Relaxed point defects in PbMg2O4 (Fd-3m)

Each is one defect in a periodic cell, named by the atoms that it adds and removes. Nearby atoms may have rearranged, and its site needn't be the most stable one. Unless it was free, the lattice is the bulk crystal's, which may come from another functional.

Li in place of one Mg atom (LiMg23O48Pb12, charge -1), loosely relaxed in r2SCAN:
84
Lattice="-8.7372 -4.3686 4.3686 -4.3686 4.3686 8.7372 -4.3686 8.7372 -4.3686" pbc="T T T"
Mg -4.376 6.534 -2.206
Mg -6.551 8.738 -2.183
O -6.451 6.668 -2.068
O -10.805 4.264 -0.11
O -4.479 6.668 -0.113
O -6.443 8.636 -0.11
Mg -2.186 2.178 -0.002
Mg -8.731 4.369 -0.004
Mg -6.551 6.554 0
O -4.262 2.071 0.116
O -6.658 4.471 0.108
O -8.623 6.437 0.112
Pb -7.659 1.094 1.094
Pb -12.013 5.457 1.09
Pb -7.659 9.822 1.11
O -4.263 0.107 2.083
O -11.025 2.082 2.078
O -2.29 2.08 2.075
O -8.626 4.473 2.071
O -6.65 6.437 2.067
Mg -4.368 2.184 2.183
Mg -6.55 4.368 2.182
Mg -8.725 6.571 2.205
O -8.858 8.614 2.239
Mg -10.9 8.747 2.203
O -8.839 -0.113 2.299
O -6.445 2.289 2.293
O -13.213 4.265 2.298
O -4.47 4.262 2.285
O -10.813 6.655 2.291
Pb -5.459 -1.092 3.296
Pb -9.827 3.279 3.278
Pb -5.476 7.651 3.289
O -8.856 6.617 4.248
O -10.862 8.616 4.248
O -8.845 -2.08 4.258
O -10.806 -0.113 4.264
O -4.472 2.3 4.251
O -6.441 4.262 4.259
Mg -8.736 0 4.369
Mg -6.548 2.19 4.371
Mg -13.106 4.369 4.371
Mg -4.367 4.37 4.368
Mg -10.898 6.571 4.379
Li -8.743 8.727 4.376
O -6.666 0.113 4.473
O -8.626 2.08 4.478
O -11.032 4.473 4.478
O -12.991 6.439 4.481
O -6.604 8.858 4.49
O -8.613 10.862 4.491
Pb -12.011 1.095 5.443
Pb -11.993 9.821 5.448
Pb -7.653 5.477 5.451
O -8.631 0.113 6.44
O -6.667 2.087 6.438
O -12.995 4.471 6.444
O -4.256 4.476 6.441
O -11.035 6.438 6.454
Mg -6.57 8.727 6.534
O -8.614 8.858 6.496
Mg -8.734 2.19 6.556
Mg -10.921 4.368 6.553
Mg -13.103 6.554 6.553
Mg -15.286 8.738 6.552
O -10.811 2.289 6.66
O -8.845 4.262 6.664
O -15.17 6.669 6.651
O -6.435 6.65 6.669
O -13.212 8.636 6.659
Pb -9.812 -1.095 7.643
Pb -9.813 7.653 7.627
Pb -5.447 3.26 7.652
O -8.851 2.298 8.633
O -10.818 4.262 8.634
O -13.216 6.668 8.625
Mg -10.92 2.185 8.737
Mg -8.735 4.369 8.737
Mg -15.31 6.533 8.726
O -11.021 0.107 8.839
O -12.987 2.071 8.841
O -6.662 4.475 8.846
O -11.027 2.08 10.815
Mg -13.105 2.179 10.917

Li in place of one Mg atom (LiMg23O48Pb12, charge +1), loosely relaxed in r2SCAN:
84
Lattice="-8.7372 -4.3686 4.3686 -4.3686 4.3686 8.7372 -4.3686 8.7372 -4.3686" pbc="T T T"
Mg -4.38 6.535 -2.19
Mg -6.556 8.735 -2.182
Mg -2.267 4.306 -2.113
O -6.442 6.669 -2.097
O -10.811 4.36 -0.092
Mg -6.552 6.536 -0.063
O -4.462 6.684 -0.105
O -6.445 8.622 -0.108
Mg -8.746 4.393 0.001
O -4.263 2.063 0.11
Mg -2.17 2.161 0.054
O -6.693 4.446 0.088
O -8.622 6.454 0.077
Pb -7.662 1.084 1.087
Pb -7.646 9.839 1.082
Pb -11.994 5.529 1.155
O -11.027 2.017 2.03
O -6.65 6.392 1.965
O -4.266 0.108 2.074
O -2.307 2.067 2.087
Mg -6.571 4.342 2.149
O -8.649 4.537 2.122
Mg -8.687 6.65 2.109
O -8.916 -0.112 2.241
Mg -4.381 2.179 2.177
O -8.868 8.662 2.233
O -6.463 2.286 2.286
O -13.19 4.268 2.292
O -4.483 4.275 2.282
O -10.74 6.687 2.378
Pb -5.366 7.467 3.123
Pb -5.468 -1.074 3.277
Pb -9.849 3.258 3.259
O -4.479 2.294 4.238
O -6.423 4.249 4.228
O -8.823 -2.061 4.291
O -10.798 -0.134 4.288
O -8.089 7.051 4.297
O -10.878 8.625 4.264
Mg -8.742 0.007 4.361
Mg -6.549 2.17 4.361
Mg -4.346 4.336 4.367
Mg -13.123 4.378 4.351
O -11.001 4.543 4.448
Mg -11.118 6.631 4.371
Li -8.96 8.945 4.381
O -6.684 0.108 4.472
O -8.641 2.083 4.471
O -13.093 6.439 4.495
O -7.042 8.085 4.45
O -8.591 10.845 4.506
Pb -12.005 1.074 5.433
Pb -12.039 9.835 5.465
Pb -7.464 5.351 5.606
O -8.628 0.108 6.443
O -6.68 2.121 6.435
O -4.28 4.478 6.442
O -11.045 6.452 6.404
Mg -10.922 4.39 6.531
O -13.013 4.495 6.45
O -8.642 8.865 6.525
Mg -6.536 0.041 6.569
Mg -8.753 2.175 6.552
O -10.841 2.31 6.649
O -8.862 4.273 6.648
Mg -13.152 6.569 6.576
O -15.214 6.656 6.719
O -13.236 8.632 6.668
O -6.391 6.632 6.768
Pb -9.861 -1.066 7.622
Pb -9.836 7.625 7.639
Pb -5.435 3.251 7.673
O -8.865 2.302 8.618
O -10.833 4.273 8.607
Mg -10.918 2.193 8.735
O -13.295 6.636 8.651
Mg -8.748 4.366 8.753
O -6.668 4.461 8.841
Mg -15.353 6.748 8.758
O -11.033 0.118 8.852
O -12.991 2.049 8.859
O -11.039 2.101 10.8
Mg -10.931 0.028 10.923
Mg -13.084 2.185 10.951
